Relaxed structures: Fd-3m HfW2(111) on R-3 MgPSe3(0001)

4 cells of HfW2(111) on 3 of MgPSe3(0001), with [1-10] along [10-10]; the film is strained by +3.6% and +3.6% in the plane and −2.2% along its normal. The learned potential PET-MAD placed the film on the substrate, for up to three pairs of terminations. DFT then relaxed up to 6 Å on each side of the interface, with the rest of the substrate held and the rest of the film rigid, and the same atoms of each slab alone.

The interface (24 Hf, 18 Mg, 18 P, 54 Se and 48 W atoms), relaxed in r2SCAN+rVV10:
162
Lattice="0 11.0709 0 -9.5877 -5.5354 0 0 0 43.2" pbc="T T F"
Se -8.503 -3.698 7.068
Se -5.344 -1.861 7.069
Se -8.533 0.018 7.069
Se -2.141 0.018 7.069
Se -5.307 1.837 7.068
Se -8.54 3.675 7.069
Se -2.148 3.675 7.069
Se -5.337 5.553 7.069
Se -2.111 7.373 7.068
P -6.393 -3.691 7.671
P -3.197 1.844 7.671
P -0.001 7.38 7.671
Mg -3.2 -1.844 8.775
Mg -6.395 0.001 8.793
Mg -0.004 0.001 8.793
Mg -6.395 3.691 8.775
Mg -0.004 3.691 8.775
Mg -3.2 5.537 8.793
P -6.393 -3.688 9.884
P -3.197 1.847 9.884
P -0.001 7.382 9.884
Se -7.456 -1.867 10.489
Se -4.244 0.017 10.49
Se -7.48 1.856 10.493
Se -1.088 1.856 10.493
Se -4.26 3.669 10.489
Se -7.44 5.552 10.49
Se -1.048 5.552 10.49
Se -4.284 7.391 10.493
Se -1.065 9.204 10.489
Se -8.553 -3.698 13.777
Se -5.318 -1.815 13.777
Se -8.501 -0.022 13.777
Se -2.109 -0.022 13.777
Se -5.357 1.837 13.777
Se -8.514 3.72 13.777
Se -2.122 3.72 13.777
Se -5.305 5.513 13.777
Se -2.161 7.373 13.777
P -6.392 0 14.381
P 0 0 14.381
P -3.196 5.535 14.381
Mg -6.392 -3.69 15.464
Mg -3.196 -1.845 15.514
Mg -3.196 1.845 15.464
Mg -6.392 3.69 15.514
Mg 0 3.69 15.514
Mg 0 7.381 15.464
P -6.392 0 16.596
P 0 0 16.596
P -3.196 5.535 16.596
Se -7.427 -1.837 17.2
Se -4.283 0.022 17.2
Se -7.465 1.815 17.2
Se -1.073 1.815 17.2
Se -4.231 3.698 17.2
Se -7.479 5.558 17.2
Se -1.087 5.558 17.2
Se -4.269 7.351 17.2
Se -1.035 9.234 17.2
Se -8.543 -3.548 20.373
Se -5.23 -1.857 20.412
Se -8.558 -0.078 20.421
Se -2.231 -0.114 20.383
Se -5.351 1.92 20.421
Se -8.359 3.64 20.383
Se -1.917 3.72 20.522
Se -5.382 5.342 20.521
Se -2.246 7.529 20.522
P -9.476 -1.819 21.469
P -3.268 -1.788 21.467
P -6.394 3.587 21.472
Mg -9.573 5.531 21.724
Mg -3.13 1.857 21.824
Mg -6.391 7.325 21.821
Mg -0.025 7.411 21.826
Mg -6.377 -0.005 21.874
Mg -3.181 5.529 21.887
Se -8.08 -4.635 23.763
Se -6.324 -1.963 23.765
Se -1.512 0.837 23.765
Se -8.095 0.936 23.766
Se -4.7 1.015 23.765
Se -3.418 3.708 23.831
Se -9.533 3.789 23.768
Se -1.479 6.235 23.836
Se -4.641 6.646 23.829
P -9.513 -1.792 23.898
P -3.259 -1.829 23.909
P -6.353 3.61 23.906
Hf -6.372 -0.003 25.363
Hf -1.619 2.779 25.355
Hf -6.345 5.561 25.357
Hf -1.57 8.254 25.359
W -8.031 -2.741 25.459
W -3.177 -0.069 25.464
W -7.919 2.798 25.463
W -3.182 5.532 25.577
Hf -4.785 -2.755 26.046
Hf -4.78 2.752 26.048
Hf -9.57 5.538 26.009
Hf -9.544 -0.003 26.054
W -7.177 -4.125 27.724
W -9.562 -2.796 27.719
W -7.201 -1.392 27.728
W -4.762 -0.026 27.734
W -7.162 1.404 27.733
W -2.403 1.363 27.718
W -9.545 2.753 27.724
W -7.201 4.153 27.717
W -2.361 9.704 27.721
W -2.365 4.164 27.755
W -4.772 5.511 27.753
W -2.404 6.92 27.753
Hf -9.572 -0.012 29.323
Hf -4.784 2.759 29.321
Hf -9.575 5.528 29.307
Hf -4.782 8.297 29.321
W -6.379 -0.007 29.855
W -1.583 2.757 29.855
W -6.381 5.529 29.855
W -1.583 8.299 29.857
Hf -7.977 -2.774 30.369
Hf -3.183 -0.006 30.369
Hf -7.977 2.762 30.369
Hf -3.183 5.529 30.369
W -5.579 -1.393 31.98
W -7.977 -0.006 31.981
W -5.58 1.378 31.982
W -0.785 1.375 31.98
W -3.183 2.762 31.981
W -5.579 4.143 31.98
W -0.786 4.145 31.982
W -7.977 5.53 31.981
W -5.58 6.913 31.982
W -0.785 6.91 31.98
W -3.183 8.297 31.981
W -0.786 9.681 31.982
Hf -7.977 -2.775 33.599
Hf -3.183 -0.007 33.599
Hf -7.977 2.761 33.599
Hf -3.183 5.528 33.599
W -9.575 -0.005 34.107
W -4.781 2.763 34.107
W -9.575 5.53 34.107
W -4.781 8.298 34.107
Hf -6.38 -0.005 34.722
Hf -1.586 2.763 34.722
Hf -6.38 5.53 34.722
Hf -1.586 8.298 34.722
W -8.755 -4.121 36.133
W -6.422 -2.774 36.133
W -8.762 -1.432 36.135
W -3.962 -1.353 36.133
W -1.629 -0.006 36.133
W -3.968 1.336 36.135
W -8.755 1.414 36.133
W -6.422 2.761 36.133
W -8.762 4.104 36.135
W -3.962 4.182 36.133
W -1.629 5.529 36.133
W -3.968 6.871 36.135

The strained slab of Fd-3m HfW2(111) alone (24 Hf and 48 W atoms), relaxed in r2SCAN+rVV10:
72
Lattice="0 11.0709 0 -9.5877 -5.5354 0 0 0 24" pbc="T T F"
Hf -6.38 -0.018 6.588
Hf -1.587 2.749 6.588
Hf -6.38 5.517 6.588
Hf -1.587 8.285 6.588
W -7.967 -2.766 7.023
W -3.173 0.002 7.023
W -7.967 2.77 7.023
W -3.173 5.537 7.023
Hf -9.567 -0.003 7.539
Hf -4.773 2.765 7.539
Hf -9.567 5.533 7.539
Hf -4.773 8.3 7.539
W -9.572 -2.774 9.016
W -7.172 -1.39 9.019
W -4.778 -0.006 9.016
W -7.171 1.375 9.016
W -2.378 1.377 9.019
W -9.572 2.762 9.016
W -7.172 4.145 9.019
W -2.377 4.143 9.016
W -4.778 5.53 9.016
W -7.171 6.911 9.016
W -2.378 6.913 9.019
W -2.377 9.678 9.016
Hf -9.572 -0.011 10.629
Hf -4.778 2.757 10.629
Hf -9.572 5.524 10.629
Hf -4.778 8.292 10.629
W -6.375 -0.01 11.136
W -1.581 2.758 11.136
W -6.375 5.526 11.136
W -1.581 8.293 11.136
Hf -7.972 -2.776 11.652
Hf -3.179 -0.008 11.652
Hf -7.972 2.76 11.652
Hf -3.179 5.528 11.652
W -5.575 -1.395 13.263
W -7.973 -0.008 13.264
W -5.576 1.376 13.266
W -0.781 1.373 13.263
W -3.179 2.76 13.264
W -5.575 4.141 13.263
W -0.782 4.144 13.266
W -7.973 5.528 13.264
W -5.576 6.911 13.266
W -0.781 6.909 13.263
W -3.179 8.295 13.264
W -0.782 9.679 13.266
Hf -7.973 -2.777 14.883
Hf -3.179 -0.009 14.883
Hf -7.973 2.759 14.883
Hf -3.179 5.526 14.883
W -9.571 -0.007 15.39
W -4.777 2.761 15.39
W -9.571 5.528 15.39
W -4.777 8.296 15.39
Hf -6.375 -0.007 16.006
Hf -1.581 2.761 16.006
Hf -6.375 5.529 16.006
Hf -1.581 8.296 16.006
W -8.751 -4.123 17.417
W -6.418 -2.776 17.417
W -8.758 -1.434 17.419
W -3.957 -1.355 17.417
W -1.624 -0.008 17.417
W -3.964 1.334 17.419
W -8.751 1.412 17.417
W -6.418 2.759 17.417
W -8.758 4.102 17.419
W -3.957 4.18 17.417
W -1.624 5.527 17.417
W -3.964 6.869 17.419

The interface (24 Hf, 18 Mg, 18 P, 54 Se and 48 W atoms), relaxed in r2SCAN+rVV10:
162
Lattice="0 11.0709 0 -9.5877 -5.5354 0 0 0 44.8" pbc="T T F"
Se -8.503 -3.698 7.228
Se -5.344 -1.861 7.229
Se -8.533 0.018 7.229
Se -2.141 0.018 7.229
Se -5.307 1.837 7.228
Se -8.54 3.675 7.229
Se -2.148 3.675 7.229
Se -5.337 5.553 7.229
Se -2.111 7.373 7.228
P -6.393 -3.691 7.831
P -3.197 1.844 7.831
P -0.001 7.38 7.831
Mg -3.2 -1.844 8.935
Mg -6.395 3.691 8.935
Mg -0.004 3.691 8.935
Mg -6.395 0.001 8.952
Mg -0.004 0.001 8.952
Mg -3.2 5.537 8.952
P -6.393 -3.688 10.044
P -3.197 1.847 10.044
P -0.001 7.382 10.044
Se -7.456 -1.867 10.649
Se -4.244 0.017 10.65
Se -4.26 3.669 10.649
Se -7.44 5.552 10.65
Se -1.048 5.552 10.65
Se -1.065 9.204 10.649
Se -7.48 1.856 10.653
Se -1.088 1.856 10.653
Se -4.284 7.391 10.653
Se -8.553 -3.698 13.937
Se -5.318 -1.815 13.937
Se -8.501 -0.022 13.937
Se -2.109 -0.022 13.937
Se -5.357 1.837 13.937
Se -8.514 3.72 13.937
Se -2.122 3.72 13.937
Se -5.305 5.513 13.937
Se -2.161 7.373 13.937
P -6.392 0 14.541
P 0 0 14.541
P -3.196 5.535 14.541
Mg -6.392 -3.69 15.623
Mg -3.196 1.845 15.623
Mg 0 7.381 15.623
Mg -3.196 -1.845 15.673
Mg -6.392 3.69 15.673
Mg 0 3.69 15.673
P -6.392 0 16.756
P 0 0 16.756
P -3.196 5.535 16.756
Se -7.427 -1.837 17.36
Se -4.283 0.022 17.36
Se -7.465 1.815 17.36
Se -1.073 1.815 17.36
Se -4.231 3.698 17.36
Se -7.479 5.558 17.36
Se -1.087 5.558 17.36
Se -4.269 7.351 17.36
Se -1.035 9.234 17.36
Se -2.184 0.199 19.976
Se -8.077 3.789 20.6
Se -2.021 7.672 20.795
Se -5.294 5.67 20.926
Se -8.372 0.201 20.973
Se -1.753 3.887 20.986
Se -5.181 2.07 21.145
Se -8.094 -3.174 21.335
Mg -9.476 -5.315 21.358
P -2.766 -1.372 21.432
Se -4.983 -1.756 21.453
P -6.255 3.907 21.992
P -9.384 -1.442 22.147
Mg -2.822 1.804 22.097
Mg -9.42 2.257 22.102
Mg -3.1 5.719 22.249
Mg -6.318 0.208 22.56
Mg -6.003 7.213 22.949
P -1.725 -0.474 23.073
Se -2.412 8.803 24.425
Se -7.694 5.556 24.599
P -4.143 5.724 24.615
Se -8.847 2.549 24.676
Se -2.611 2.607 24.67
Se -4.577 0.079 24.79
Se -9.164 -2.934 24.854
P -7.555 -0.278 24.897
Se -1.338 5.803 25.648
Se -5.533 -2.919 25.675
Se -5.717 3.101 25.698
W -3.478 4.177 26.496
W -5.873 5.577 26.451
W -3.486 -1.475 26.58
W -8.183 4.006 26.626
W -1.133 8.289 26.552
W -8.425 1.091 26.715
W -3.653 1.397 26.683
W -1.217 2.55 26.749
W -3.451 6.934 26.652
W -8.409 -4.403 26.759
W -8.373 -1.569 26.773
W -6.061 -0.25 26.813
Hf -1.163 -0.138 28.151
Hf -5.98 2.598 28.34
Hf -6.012 -2.886 28.37
Hf -1.12 5.358 28.352
W -4.324 5.466 28.726
W -9.165 -2.935 28.845
W -4.341 -0.107 28.785
W -9.124 2.654 28.756
Hf -2.781 2.667 29.294
Hf -7.515 5.395 29.29
Hf -2.733 8.193 29.279
Hf -7.553 -0.116 29.373
W -7.537 -2.9 30.937
W -5.134 -1.501 30.922
W -2.742 -0.123 30.898
W -0.359 1.247 30.922
W -5.145 1.269 30.932
W -7.543 2.653 30.925
W -5.141 4.04 30.885
W -0.364 4.028 30.934
W -2.75 5.424 30.91
W -5.135 6.798 30.908
W -0.355 6.81 30.911
W -0.352 9.569 30.889
Hf -7.538 -0.114 32.508
Hf -2.744 2.654 32.508
Hf -7.538 5.421 32.508
Hf -2.744 8.189 32.508
W -5.94 -2.882 33.034
W -1.146 -0.114 33.034
W -5.94 2.653 33.034
W -1.146 5.421 33.034
Hf -9.136 -2.882 33.556
Hf -4.342 -0.114 33.556
Hf -9.136 2.654 33.556
Hf -4.342 5.422 33.556
W -6.74 -1.495 35.17
W -9.134 -0.113 35.169
W -6.741 1.271 35.171
W -1.946 1.273 35.17
W -4.34 2.655 35.169
W -6.74 4.041 35.17
W -1.947 4.038 35.171
W -9.134 5.422 35.169
W -6.741 6.806 35.171
W -1.946 6.808 35.17
W -4.34 8.19 35.169
W -1.947 9.574 35.171
Hf -9.133 -2.879 36.675
Hf -4.339 -0.111 36.675
Hf -9.133 2.657 36.675
Hf -4.339 5.424 36.675
W -7.54 -0.113 37.176
W -2.746 2.655 37.176
W -7.54 5.422 37.176
W -2.746 8.19 37.176
Hf -5.946 -2.883 37.583
Hf -1.152 -0.115 37.583
Hf -5.946 2.653 37.583
Hf -1.152 5.421 37.583

The strained slab of Fd-3m HfW2(111) alone (24 Hf and 48 W atoms), relaxed in r2SCAN+rVV10:
72
Lattice="0 11.0709 0 -9.5877 -5.5354 0 0 0 24" pbc="T T F"
W -8.287 -4.288 6.609
W -3.493 -1.52 6.609
W -8.279 -1.398 6.618
W -5.985 -0.08 6.61
W -8.287 1.248 6.609
W -3.485 1.37 6.617
W -1.191 2.688 6.609
W -3.493 4.015 6.61
W -8.28 4.137 6.617
W -5.986 5.456 6.61
W -3.485 6.906 6.618
W -1.19 8.224 6.609
Hf -5.92 -2.846 8.024
Hf -1.126 -0.078 8.025
Hf -5.92 2.69 8.024
Hf -1.126 5.457 8.024
W -9.118 -2.85 8.602
W -4.324 -0.082 8.602
W -9.118 2.685 8.602
W -4.324 5.453 8.601
Hf -7.518 -0.078 9.155
Hf -2.724 2.69 9.155
Hf -7.518 5.457 9.155
Hf -2.724 8.225 9.155
W -7.516 -2.846 10.741
W -5.124 -1.468 10.737
W -2.722 -0.078 10.741
W -5.121 1.307 10.741
W -0.33 1.3 10.737
W -7.516 2.689 10.741
W -5.124 4.067 10.737
W -0.327 4.074 10.741
W -2.722 5.457 10.741
W -5.121 6.842 10.741
W -0.33 6.835 10.737
W -0.328 9.61 10.741
Hf -7.519 -0.08 12.344
Hf -2.725 2.687 12.344
Hf -7.519 5.455 12.344
Hf -2.725 8.223 12.344
W -5.921 -2.848 12.87
W -1.127 -0.081 12.87
W -5.921 2.687 12.87
W -1.127 5.455 12.87
Hf -9.117 -2.848 13.392
Hf -4.323 -0.08 13.392
Hf -9.117 2.688 13.392
Hf -4.323 5.455 13.392
W -6.721 -1.461 15.005
W -9.115 -0.079 15.004
W -6.722 1.304 15.007
W -1.927 1.307 15.005
W -4.321 2.688 15.004
W -6.721 4.074 15.005
W -1.928 4.072 15.007
W -9.115 5.456 15.004
W -6.722 6.84 15.007
W -1.927 6.842 15.005
W -4.321 8.224 15.004
W -1.928 9.607 15.007
Hf -9.114 -2.845 16.511
Hf -4.32 -0.077 16.511
Hf -9.114 2.69 16.511
Hf -4.32 5.458 16.511
W -7.521 -0.079 17.012
W -2.727 2.688 17.012
W -7.521 5.456 17.012
W -2.727 8.224 17.012
Hf -5.926 -2.849 17.419
Hf -1.133 -0.081 17.419
Hf -5.926 2.687 17.419
Hf -1.133 5.454 17.419
